Relaxed structures: amorphous SiO2/HfO2 with an oxide layer of 75% U and 25% Ac

Each slab has the added oxide between SiO2 below and HfO2 above. Learned potentials melted, quenched and relaxed it. DFT then relaxed only its middle, for up to 12 steps.

A slab (Ac2Hf24O117Si24U6), relaxed in r2SCAN:
173
Lattice="10.5 0 0 0 10.5 0 0 0 31" pbc="T T F"
O 3.967 4.629 5.421
O 3.258 1.998 5.656
O 1.226 3.705 5.712
O 4.621 7.228 5.754
Si 2.859 3.557 6.016
O 6.643 5.344 6.084
Si 5.016 5.669 6.168
O 6.356 9.007 6.418
O 9.648 1.973 6.484
O 9.304 4.615 6.464
O 8.404 7.239 6.522
O 3.869 9.921 6.473
O 8.76 9.915 6.645
Si 10.417 3.417 6.694
Si 4.815 8.59 6.688
Si 8.084 5.656 6.849
Si 3.644 0.997 6.903
Si 7.81 8.662 7.05
Si 8.967 0.831 7.433
O 5.014 1.647 7.491
O 2.965 3.715 7.627
O 4.716 5.544 7.746
O 2.458 1.23 8.045
O 7.546 1.38 7.991
O 0.539 3.223 8.213
O 4.599 8.04 8.217
O 2.336 6.853 8.401
O 8.011 5.58 8.477
Si 6.07 1.26 8.638
Si 2.073 2.758 8.579
Si 3.93 6.607 8.643
O 9.85 0.458 8.727
O 7.625 8.585 8.683
O 5.637 10.237 9.007
O 10.43 6.488 9.201
O 0.984 8.976 9.293
Si 1.235 7.388 9.467
Si 9.063 5.76 9.68
O 6.008 2.355 9.834
Si 6.509 9.042 9.778
Si 0.063 10.165 9.958
O 2.522 3.027 10.076
O 4.017 6.098 10.149
O 5.805 7.755 10.402
O 9.327 4.348 10.465
O 8.312 6.698 10.748
O 6.066 4.983 10.771
O 0.715 0.785 10.965
O 1.643 7.163 11.032
O 9.64 9.326 10.98
Si 6.004 3.396 11.074
O 7.154 9.686 11.121
Si 5.317 6.428 11.19
Si 2.97 3.324 11.598
O 4.572 3.148 11.835
O 7.397 3.131 11.926
Si 8.899 3.775 11.932
O 2.471 4.805 12.005
Si 2.52 6.408 12.147
Si 8.45 9.434 12.065
Si 7.972 6.552 12.299
O 4.086 6.934 12.307
Si 0.706 1.543 12.433
O 9.99 2.697 12.445
O 2.139 2.306 12.508
O 6.383 6.559 12.623
O 8.803 5.222 12.864
O 8.609 7.934 12.899
O 8.498 0.041 13.168
O 2.01 6.865 13.616
O 0.714 0.593 13.751
O 4.284 5.22 14.343
U 4.562 7.081 14.611
O 5.258 8.986 14.685
Ac 10.336 6.858 14.764
O 2.755 2.632 15.297
O 9.654 3.475 15.268
Ac 8.789 0.458 15.428
O 0.152 9.178 15.482
O 8.13 8.177 15.602
O 1.085 4.962 15.673
O 2.735 8.377 15.677
U 1.753 10.359 15.654
O 3.752 0.29 15.765
O 6.067 6.639 15.8
O 6.354 0.747 15.973
Si 5.208 10.088 15.983
U 3.084 4.236 16.062
O 0.537 1.202 16.466
O 3.506 6.164 16.537
O 8.973 5.903 16.787
U 10.047 3.856 16.987
O 8.298 2.571 17.142
O 4.964 3.744 17.077
U 7.48 7.548 17.235
O 5.363 9.069 17.276
Hf 6.342 2.335 17.541
O 1.735 3.731 17.687
Hf 2.614 7.682 17.678
O 8.414 9.425 17.692
O 1.765 9.653 17.709
O 4.829 1.015 18.001
O 1.12 6.559 18.138
O 6.601 6.49 18.688
O 10.255 3.977 19.11
O 6.979 1.056 19.189
O 6.558 3.591 19.201
O 3.457 6.214 19.182
O 10.257 1.015 19.273
O 3.368 8.725 19.323
Hf 1.713 4.937 19.434
O 10.297 8.924 19.531
O 6.802 8.995 19.543
U 5.051 10.277 19.481
O 3.448 3.738 19.562
Hf 5.109 4.943 19.612
Hf 8.634 10.232 19.617
O 3.174 0.755 19.658
Hf 1.369 10.296 19.702
O 8.633 6.553 20.702
Hf 10.197 2.525 20.82
Hf 6.938 2.487 20.909
O 1.513 6.491 20.886
Hf 3.352 7.531 20.943
Hf 6.966 7.553 20.939
O 5.138 1.305 21.03
Hf 3.235 2.318 20.964
O 5.202 6.478 21.009
Hf 10.293 7.584 20.974
O 8.57 1.231 21.11
O 1.4 1.331 21.161
O 1.493 3.827 21.243
O 4.951 9.076 21.303
O 8.549 3.724 21.389
O 5.195 3.862 21.378
O 1.652 9.035 21.357
O 8.551 9.037 21.392
O 3.321 2.662 23.013
O 6.817 2.664 23.011
O 10.316 2.661 23.008
O 3.32 7.912 23.011
O 6.814 7.912 23.013
O 10.319 7.911 23.008
O 3.321 5.189 23.204
O 6.815 5.19 23.205
O 10.32 5.187 23.203
O 3.321 10.438 23.204
O 6.816 10.44 23.203
O 10.318 10.439 23.203
Hf 1.571 4.073 23.491
Hf 5.068 4.072 23.495
Hf 8.567 4.073 23.493
Hf 1.569 9.324 23.49
Hf 5.069 9.322 23.494
Hf 8.568 9.324 23.492
Hf 3.321 1.408 24.595
Hf 6.819 1.409 24.595
Hf 10.319 1.411 24.593
Hf 3.32 6.659 24.595
Hf 6.817 6.658 24.597
Hf 10.32 6.659 24.592
O 1.571 0.263 25.016
O 5.069 0.26 25.022
O 8.568 0.261 25.018
O 1.565 2.704 24.965
O 5.072 2.703 24.971
O 8.571 2.703 24.968
O 1.572 5.511 25.018
O 5.067 5.508 25.026
O 8.568 5.509 25.019
O 8.57 7.95 24.962
O 1.566 7.953 24.961
O 5.069 7.951 24.969

A slab (Ac2Hf24O117Si24U6), relaxed in r2SCAN:
173
Lattice="10.5 0 0 0 10.5 0 0 0 30" pbc="T T F"
O 2.502 4.258 5.013
O 5.231 5.897 5.236
O 10.445 3.09 5.432
Si 3.899 4.96 5.663
O 7.493 2.953 5.857
O 7.966 6.501 5.892
Si 1.437 3.488 6.026
O 4.702 3.563 5.991
Si 9.06 3.06 6.372
Si 6.396 6.218 6.38
O 0.376 6.528 6.405
O 3.147 6.063 6.636
O 2.119 2.193 6.691
Si 6.14 3.351 6.74
Si 9.309 6.097 6.775
O 9.16 4.525 7.017
O 5.918 7.503 7.235
O 6.425 4.864 7.317
Si 1.668 5.991 7.326
O 9.197 1.808 7.406
O 1.319 4.409 7.386
O 5.834 2.175 7.809
O 5.696 10.062 7.974
O 3.481 0.656 8.055
Si 2.323 1.757 8.243
O 9.209 6.753 8.223
Si 6.169 8.598 8.395
Si 5.029 0.92 8.474
O 7.749 8.847 8.586
O 0.892 1.212 8.765
O 1.892 6.64 8.805
Si 9.854 1.72 8.888
O 2.895 2.81 9.338
O 9.059 0.453 9.645
O 5.489 8.006 9.726
O 9.69 2.996 9.897
Si 9.282 6.779 9.866
Si 8.307 9.539 9.942
O 4.958 1.298 10.05
Si 1.623 7.112 10.328
O 8.15 5.801 10.367
O 9.238 8.328 10.429
Si 4.087 2.651 10.456
O 1.612 8.769 10.469
O 4.989 3.925 10.604
O 0.21 6.377 10.584
O 7.017 9.662 11
Si 5.853 8.514 11.228
O 2.753 6.693 11.444
Si 9.886 2.838 11.531
O 0.513 1.681 11.658
Ac 6.801 4.73 11.797
O 4.358 8.813 11.829
O 3.344 2.222 11.864
U 1.488 10.326 11.88
O 8.386 2.293 12.089
O 6.396 7.259 12.12
O 10.395 9.662 12.343
O 10.087 4.13 12.481
Si 3.449 7.651 12.589
O 2.26 8.579 13.251
Si 3.973 2.241 13.375
O 4.568 0.756 13.544
O 5.185 3.315 13.598
Si 8.316 1.935 13.687
O 8.203 6.156 13.749
O 1.775 0.416 13.828
O 4.214 6.887 13.779
O 5.984 9.205 13.936
O 9.505 1.012 14.168
O 6.972 1.235 14.275
U 6.596 7.334 14.327
O 2.78 2.718 14.357
Hf 9.822 4.928 14.366
O 8.179 3.424 14.45
Si 5.53 0.217 14.82
O 8.428 8.621 14.807
O 6.077 5.351 14.893
O 0.691 6.358 14.908
Hf 6.266 3.335 15.325
O 0.517 3.612 15.291
U 2.171 9.553 15.319
O 4.053 9.868 15.516
O 0.317 9.116 15.601
Si 1.834 2.796 15.668
O 5.144 1.653 15.818
U 8.708 10.255 15.781
O 6.526 10.079 16.081
O 5.598 7.572 16.192
O 1.434 1.283 16.28
Ac 3.824 5.775 16.335
O 9.261 5.773 16.345
O 2.297 7.925 16.524
O 8.651 1.28 16.748
U 0.237 6.957 16.799
O 2.801 3.36 16.852
O 5.46 3.895 17.092
O 1.506 5.624 17.536
O 8.434 8.999 17.517
Hf 4.517 1.977 17.787
Si 1.31 1.075 17.945
U 6.023 8.848 17.944
O 5.191 0.019 18.094
O 0.237 10.409 18.129
O 2.846 0.62 18.299
O 6.643 7.147 18.615
O 0.878 2.453 18.691
O 6.255 2.174 18.832
O 10.496 7.72 18.832
O 3.93 5.555 18.862
O 7.67 4.474 19.042
O 4.02 8.416 19.03
O 3.815 3.11 19.273
Hf 2.121 4.266 19.257
Hf 9.255 9.583 19.322
Hf 5.661 4.269 19.401
O 10.415 4.963 19.481
O 7.198 9.433 19.693
Si 8.91 4.578 20.024
O 8.959 0.83 20.25
Hf 3.327 10.077 20.221
O 2.041 5.923 20.534
Hf 3.851 6.959 20.51
O 1.571 0.453 20.605
Hf 6.711 1.407 20.628
Hf 0.198 6.768 20.637
O 5.016 0.488 20.739
Hf 0.279 1.894 20.679
O 5.693 5.882 20.694
Hf 7.109 7.387 20.688
O 8.745 5.973 20.885
O 1.679 3.334 21.02
O 9.084 3.307 21.027
O 2.303 8.45 21.036
O 9.174 8.403 21.003
O 5.857 3.196 21.091
O 5.394 8.326 21.176
O 0.242 1.96 22.732
O 3.739 1.96 22.732
O 7.241 1.962 22.731
O 0.243 7.21 22.734
O 3.74 7.21 22.735
O 7.244 7.211 22.734
O 0.247 4.487 22.928
O 3.746 4.487 22.928
O 7.247 4.489 22.926
O 0.246 9.736 22.928
O 3.745 9.736 22.928
O 7.246 9.737 22.925
Hf 1.996 3.372 23.218
Hf 5.496 3.373 23.215
Hf 8.996 3.374 23.216
Hf 1.995 8.622 23.219
Hf 5.495 8.624 23.217
Hf 8.995 8.623 23.218
Hf 0.246 0.709 24.316
Hf 3.746 0.709 24.316
Hf 7.247 0.71 24.314
Hf 0.248 5.958 24.318
Hf 3.748 5.957 24.318
Hf 7.247 5.958 24.317
O 1.992 2.002 24.691
O 5.493 2.003 24.687
O 8.993 2.003 24.687
O 1.999 4.81 24.743
O 5.498 4.812 24.742
O 8.997 4.812 24.741
O 1.993 7.252 24.693
O 5.494 7.253 24.689
O 8.996 7.253 24.691
O 1.996 10.061 24.742
O 5.497 10.062 24.741
O 8.996 10.062 24.741

A slab (Ac2Hf24O117Si24U6), relaxed in r2SCAN:
173
Lattice="10.5 0 0 0 10.5 0 0 0 30" pbc="T T F"
O 4.016 4.548 5.186
O 1.372 5.433 5.306
O 9.2 5.596 5.258
O 5.059 8.904 5.267
O 6.581 5.103 5.392
O 3.246 7.139 5.366
O 7.426 7.683 5.431
O 7.062 10.428 5.504
O 5.934 2.507 5.55
O 2.529 9.743 5.644
O 8.515 2.015 5.653
O 0.161 3.307 5.826
Si 2.9 5.617 5.774
Si 7.759 6.128 5.84
Si 5.436 4.038 5.858
Si 3.629 8.592 5.938
Si 6.535 8.962 5.933
O 0.315 0.647 5.956
Si 0.003 4.905 5.979
Si 7.073 1.446 6.084
Si 9.963 1.967 6.356
Si 1.467 10.311 6.729
O 2.956 5.472 7.399
O 0.84 8.974 7.448
O 5.168 4.098 7.473
O 7.894 6.068 7.452
O 10.377 5.223 7.578
O 3.792 8.636 7.574
O 6.391 8.9 7.572
O 7.075 1.338 7.702
O 2.117 0.875 7.803
O 5.305 6.587 7.932
O 9.82 1.981 7.976
Si 4.356 5.309 8.197
O 4.625 1.343 8.282
Si 5.158 8.145 8.315
Si 9.157 5.873 8.431
O 9.565 7.449 8.65
Si 0.152 8.624 8.889
Si 3.174 1.157 8.978
Si 6.196 1.481 9.108
Si 9.515 1.165 9.325
O 9.792 10.01 9.329
O 4.161 4.865 9.733
O 7.995 1.238 9.885
O 2.541 2.353 9.879
O 6.021 2.912 9.892
O 8.982 5.268 9.923
O 5.063 8.387 9.897
O 1.141 8.116 10.015
O 3.241 10.386 10.027
O 5.833 0.282 10.326
O 10.49 1.73 10.481
O 6.493 5.476 10.485
Si 5.441 4.248 10.558
Si 4.575 9.759 10.633
Si 1.319 2.539 10.96
Si 7.926 5.935 11.025
O 8.117 7.504 11.151
O 1.057 4.065 11.284
Ac 8.107 9.782 11.487
Ac 1.215 6.384 11.581
O 5.176 4.002 12.148
O 4.516 9.376 12.218
O 1.757 1.714 12.34
O 3.385 5.949 12.302
O 8.199 5.276 12.498
O 10.471 9.411 12.566
Si 4.098 4.784 13.083
O 9.397 2.031 13.606
O 3.165 3.507 13.626
O 9.935 6.84 13.591
O 2.157 8.079 13.63
Si 2.568 2.001 13.676
O 3.721 0.87 13.921
Si 8.636 5.88 13.915
O 8.108 9.255 13.924
U 3.689 9.247 14.165
U 0.067 8.851 14.298
O 4.443 5.256 14.621
O 7.508 6.79 14.647
O 1.639 10.268 14.645
O 9 4.636 14.88
O 5.58 8.622 14.887
O 1.553 5.461 15.022
Si 7.228 8.347 15.001
O 1.648 2.281 15.054
U 9.73 2.695 15.22
U 2.844 4.568 15.866
O 7.979 1.804 15.995
O 0.26 8.339 16.025
O 3.177 8.918 16.155
O 10.28 0.47 16.395
O 7.74 8.816 16.502
U 1.779 0.502 16.716
O 3.519 0.908 16.673
O 0.002 3.252 16.885
O 3.898 3.48 16.896
O 3.618 6.327 17.099
Hf 8.2 0.238 17.177
U 3.675 7.945 18.122
O 1.847 1.757 18.508
O 5.721 7.265 18.545
O 4.408 9.62 18.538
O 6.752 10.259 18.468
O 8.781 1.738 18.648
O 1.71 7.025 18.622
O 1.693 9.643 18.561
O 1.93 4.275 18.743
O 9.018 7.108 18.736
O 9.191 9.645 18.727
O 5.473 1.931 18.777
O 8.882 4.249 18.889
O 5.519 4.397 18.884
Hf 0.136 3.084 19.04
Hf 7.374 8.289 19.013
Hf 3.788 3.119 19.055
Hf 0.19 8.233 19.164
Hf 7.145 3.048 19.261
Hf 5.421 0.352 20.133
O 3.727 6.807 20.115
Hf 1.95 5.686 20.248
Hf 2.013 0.35 20.302
Hf 8.926 0.46 20.344
Hf 8.961 5.699 20.311
Hf 5.475 5.822 20.274
O 0.163 1.572 20.416
O 3.643 1.596 20.377
O 7.24 6.85 20.522
O 7.18 1.581 20.643
O 0.212 6.822 20.621
O 0.217 4.304 20.701
O 3.675 4.334 20.722
O 7.208 9.473 20.735
O 7.198 4.336 20.804
O 0.222 9.532 20.768
O 3.614 9.636 20.817
O 1.937 0.221 22.419
O 5.439 0.219 22.417
O 8.936 0.22 22.422
O 1.938 5.468 22.408
O 5.44 5.47 22.407
O 8.938 5.468 22.406
O 1.938 2.94 22.606
O 5.435 2.941 22.607
O 8.936 2.941 22.608
O 1.938 8.194 22.611
O 5.436 8.193 22.611
O 8.938 8.193 22.612
Hf 0.188 4.055 22.889
Hf 3.687 4.054 22.891
Hf 7.186 4.055 22.889
Hf 0.188 9.308 22.904
Hf 3.688 9.306 22.901
Hf 7.187 9.307 22.902
Hf 1.937 1.471 24.001
Hf 5.437 1.469 24
Hf 8.936 1.473 24.003
Hf 1.937 6.716 23.994
Hf 5.436 6.716 23.994
Hf 8.937 6.715 23.994
O 0.188 0.174 24.378
O 3.691 0.172 24.375
O 7.185 0.174 24.378
O 0.187 2.616 24.418
O 3.685 2.614 24.422
O 7.185 2.616 24.419
O 0.187 5.42 24.363
O 3.688 5.42 24.364
O 7.19 5.421 24.364
O 0.187 7.861 24.422
O 3.686 7.86 24.423
O 7.185 7.861 24.422

A slab (Ac2Hf24O117Si24U6), relaxed in r2SCAN:
173
Lattice="10.5 0 0 0 10.5 0 0 0 31" pbc="T T F"
O 6.726 3.791 5.481
O 4.233 2.712 5.55
O 1.91 1.123 5.94
O 9.252 4.657 5.977
O 4.84 5.424 6.144
Si 5.255 3.833 6.166
O 0.233 6.815 6.294
O 0.331 9.541 6.316
Si 3.357 1.663 6.467
Si 7.985 3.82 6.508
O 4.16 0.255 6.694
O 8.288 2.269 6.827
O 8.543 8.26 6.769
Si 10.364 5.351 6.932
Si 10.164 8.204 6.929
Si 1.011 0.326 7.041
O 1.026 4.237 7.075
O 6.202 9.382 7.168
O 4.175 7.852 7.3
Si 4.406 6.244 7.51
Si 4.647 9.438 7.548
O 10.489 1.35 7.747
O 2.946 2.609 7.748
O 5.408 3.419 7.762
Si 7.622 9.087 7.822
O 7.623 4.59 7.899
O 3.037 5.492 7.901
Si 8.918 1.454 8.065
Si 2.288 4.052 8.076
O 8.337 10.475 8.159
O 1.908 10.267 8.266
O 9.9 5.67 8.464
O 10.433 8.205 8.543
O 5.475 5.844 8.719
Si 6.268 4.406 8.752
O 4.267 9.809 9.089
O 7.386 8.302 9.207
O 8.599 2.178 9.463
Si 10.288 6.881 9.47
Si 2.772 10.209 9.642
O 2.139 3.799 9.693
O 6.693 3.97 10.209
O 2.726 1.179 10.317
O 1.179 6.726 10.318
Si 7.629 2.698 10.63
O 9.114 7.002 10.61
Si 7.749 7.888 10.689
O 2.241 9.092 10.719
Si 2.65 2.728 10.817
O 6.444 1.662 11.094
O 6.502 7.044 11.302
O 4.149 3.129 11.411
Si 2.119 7.572 11.362
O 3.667 6.948 11.451
O 8.07 9.286 11.463
O 8.58 3.112 11.828
O 5.098 9.14 11.837
O 1.532 2.852 11.987
Si 5.116 7.519 12.012
Si 5.304 2.204 12.145
O 4.404 1.001 12.712
O 1.515 7.418 12.896
O 10.214 9.518 13.014
Si 8.582 9.587 12.958
Si 4.631 9.987 13.135
O 6.178 2.754 13.421
O 8.205 0.53 13.556
Si 1.415 2.653 13.592
O 5.17 7.195 13.598
O 3.176 9.369 13.552
Hf 8.346 2.504 13.666
O 8.703 5.154 13.728
O 7.99 8.253 13.778
O 1.827 1.075 13.873
O 10.358 2.72 14.151
O 2.346 3.689 14.38
U 1.338 9.649 14.351
O 5.607 9.827 14.379
U 9.484 6.61 14.487
Ac 3.085 6.005 14.611
O 5.617 4.933 14.761
Hf 6.356 8.192 15.193
O 10.103 8.209 15.348
O 0.334 5.518 15.391
O 7.927 3.033 15.567
O 0.308 0.138 15.776
U 5.739 3.459 15.803
O 2.194 8.389 15.809
O 7.745 6.62 16.057
O 4.78 7.487 16.325
O 7.389 9.438 16.317
Ac 10.274 3.221 16.708
O 3.874 4.552 16.665
Hf 9.208 9.795 16.803
O 5.429 2.006 16.948
O 4.062 10.153 16.936
O 6.509 4.631 17.362
Si 7.552 5.867 17.522
U 3.471 8.495 17.568
O 9.211 1.02 17.904
O 2.68 2.081 17.925
O 8.985 5.106 17.939
O 9.545 8.363 17.994
O 1.622 4.384 18.085
O 2.595 6.907 18.121
U 3.38 4.806 18.611
O 7.051 6.824 18.722
U 4.02 1.161 18.751
O 2.76 9.826 19.052
O 5.407 10.441 19.323
O 4.709 5.968 19.376
O 4.795 3.013 19.514
O 10.257 3.016 19.666
O 0.298 6.519 19.703
O 0.23 10.002 19.754
Hf 9.344 1.054 19.904
Hf 9.536 8.203 19.927
Hf 9.375 4.996 19.976
O 7.507 4.406 20.346
O 8.228 9.715 20.326
O 2.473 4.705 20.639
O 2.52 1.397 20.671
O 7.59 1.606 20.682
Hf 6.42 6.394 20.703
O 8.451 6.709 20.828
Hf 1.716 9.942 21.034
Hf 1.281 2.971 21.113
Hf 6.175 3.066 21.066
O 2.721 8.182 21.069
Hf 6.459 10.167 21.096
Hf 1.61 6.589 21.199
O 5.788 8.26 21.38
O 0.088 1.316 21.613
O 5.263 1.254 21.65
O 0.102 4.73 21.634
O 0.248 8.277 21.632
O 5.373 4.849 21.655
O 1.343 3.036 23.235
O 6.593 3.038 23.234
O 1.34 6.526 23.236
O 6.591 6.528 23.236
O 1.338 10.027 23.232
O 6.588 10.032 23.23
O 4.065 3.029 23.434
O 9.313 3.03 23.428
O 4.063 6.526 23.435
O 9.313 6.529 23.432
O 4.06 10.024 23.428
O 9.312 10.03 23.422
Hf 5.174 1.276 23.716
Hf 10.426 1.28 23.714
Hf 5.179 4.778 23.722
Hf 10.429 4.779 23.718
Hf 5.174 8.276 23.718
Hf 10.425 8.279 23.715
Hf 2.59 3.026 24.822
Hf 7.841 3.028 24.818
Hf 2.589 6.524 24.823
Hf 7.84 6.529 24.821
Hf 2.588 10.023 24.819
Hf 7.84 10.028 24.814
O 1.292 1.28 25.188
O 3.733 1.271 25.241
O 6.543 1.282 25.188
O 8.985 1.276 25.239
O 1.296 4.779 25.196
O 3.738 4.774 25.248
O 6.546 4.782 25.197
O 8.988 4.777 25.242
O 1.292 8.276 25.191
O 3.733 8.276 25.246
O 6.544 8.283 25.189
O 8.985 8.282 25.24

A slab (Ac2Hf24O117Si24U6), relaxed in r2SCAN:
173
Lattice="10.5 0 0 0 10.5 0 0 0 31" pbc="T T F"
O 2.177 1.953 5.143
O 4.917 3.121 5.405
O 10.025 1.533 5.561
O 7.594 2.522 5.657
O 1.139 9.95 5.663
O 7.888 10.375 5.79
Si 1.027 1.058 5.921
Si 3.613 2.255 5.916
O 4.228 0.771 6.09
Si 8.544 1.323 6.206
Si 6.32 3.353 6.242
O 6.665 4.953 6.249
O 7.317 7.693 6.187
O 0.892 7.412 6.402
O 9.104 5.886 6.523
O 3.289 8.769 6.541
O 0.946 4.78 6.744
Si 1.653 8.799 6.71
Si 7.544 6.204 6.83
Si 7.343 9.203 6.79
Si 0.102 6.146 7.051
Si 4.272 9.977 7.06
O 3.107 3.1 7.216
O 5.803 9.532 7.182
O 1.308 1.248 7.527
O 6.145 2.661 7.721
Si 2.081 4.221 7.751
O 8.712 1.345 7.85
O 3.034 5.487 8.107
O 8.376 9.32 8.07
O 1.35 9.315 8.252
O 3.615 0.023 8.445
O 7.179 6.339 8.409
Si 2.012 0.276 8.638
O 10.498 6.438 8.631
Si 8.544 0.18 8.974
O 1.334 3.567 8.995
Si 6.889 2.605 9.137
O 4.871 7.134 9.134
O 7.868 3.899 9.269
Si 3.641 6.23 9.473
O 7.309 1.074 9.739
Si 7.462 5.458 9.742
O 1.614 0.64 10.144
O 9.599 10.376 10.127
O 5.681 2.815 10.221
Si 10.197 6.325 10.235
O 2.621 7.18 10.377
Si 0.813 3.513 10.498
O 3.863 4.894 10.478
O 8.613 6.282 10.485
O 10.129 2.37 10.565
Si 0.17 0.875 10.849
O 0.248 4.958 10.882
O 6.372 5.202 10.901
Si 5.152 4.167 11.065
O 0.271 7.476 11.217
O 4.77 0.383 11.284
O 1.911 3.038 11.524
Si 1.824 7.546 11.737
U 6.082 1.255 12.105
O 0.256 0.579 12.428
O 4.945 3.277 12.415
O 1.861 9.038 12.448
O 7.476 2.266 12.724
O 2.353 6.593 12.942
O 5.449 6.249 13.397
Si 0.942 9.96 13.411
Ac 2.819 2.681 13.457
O 7.719 10.375 13.81
O 4.967 0.614 13.898
O 10.317 9.245 14.315
O 1.911 0.378 14.403
O 9.923 3.03 14.392
Hf 3.702 6.563 14.377
O 7.63 4.934 14.514
Si 6.623 6.203 14.506
O 7.531 7.582 14.62
O 4.116 8.576 14.629
O 3.428 4.541 14.77
U 8.221 2.901 14.948
Si 4.74 9.984 15.065
U 8.348 9.405 15.268
O 6.572 2.624 15.551
O 5.624 6.236 15.838
Si 2.209 0.753 16.031
O 6.07 9.824 16.044
O 2.287 2.381 16.073
O 3.762 0.166 16.227
O 2.519 6.407 16.199
O 8.623 0.821 16.34
Hf 2.649 4.43 16.64
O 9.15 8.516 16.836
O 1.223 10.417 16.91
O 8.984 3.175 17.128
Ac 1.651 8.22 17.677
Hf 5.376 6.577 17.755
O 4.134 8.154 17.843
O 4.147 4.789 17.919
O 6.683 8.122 18.036
Hf 5.324 9.79 18.082
O 1.442 4.312 18.242
U 8.748 1.708 18.334
O 7.215 5.63 18.298
O 10.348 6.546 18.288
Hf 8.508 7.402 18.497
O 6.952 2.939 18.844
O 7.105 0.292 18.907
O 3.887 0.311 18.986
O 10.224 0.651 19.012
Hf 0.176 5.058 19.655
O 9.194 3.585 19.809
O 2.055 6.383 19.847
O 5.142 6.228 19.863
U 3.408 4.663 20.027
O 8.872 8.737 20.014
U 7.129 4.409 20.066
O 8.745 6.112 20.157
O 1.759 9.108 20.227
O 5.392 9.082 20.236
O 5.101 3.701 20.501
O 1.788 3.89 20.699
Hf 3.57 10.323 20.848
Hf 7.015 10.282 20.949
Hf 0.177 10.36 20.914
O 8.784 0.929 21.109
O 1.822 1.025 21.187
O 5.379 0.972 21.247
Hf 1.825 7.408 21.612
Hf 5.322 7.365 21.569
O 0.179 5.847 21.717
Hf 8.926 7.402 21.692
O 6.935 5.678 21.771
O 3.589 5.791 21.847
O 3.596 8.402 21.91
O 7.117 8.369 21.956
O 0.083 8.496 22.005
O 7.146 3.104 22.444
O 0.067 3.037 22.699
O 3.594 3.061 22.665
O 0.036 0.52 22.926
O 3.591 0.551 22.944
O 7.126 0.544 22.965
Hf 1.842 2.043 23.08
Hf 5.325 2 23.057
Hf 8.853 1.989 23.075
O 1.827 6.482 23.528
O 5.329 6.481 23.523
O 8.842 6.478 23.527
Hf 0.099 4.944 23.727
Hf 3.599 4.948 23.725
Hf 7.104 4.945 23.725
O 1.848 3.959 24.224
O 5.349 3.961 24.222
O 8.848 3.955 24.232
O 8.832 9.048 24.208
O 1.832 9.052 24.205
O 5.338 9.054 24.193
Hf 3.579 10.153 24.742
Hf 0.078 10.151 24.752
Hf 7.08 10.153 24.754
O 1.838 0.989 24.907
O 5.337 0.989 24.909
O 8.839 0.985 24.925
Hf 1.835 7.384 25.334
Hf 5.336 7.389 25.328
Hf 8.838 7.381 25.335
O 0.089 6.13 25.472
O 3.588 6.134 25.466
O 7.089 6.136 25.463
O 3.591 8.575 26.045
O 0.084 8.571 26.054
O 7.078 8.574 26.054
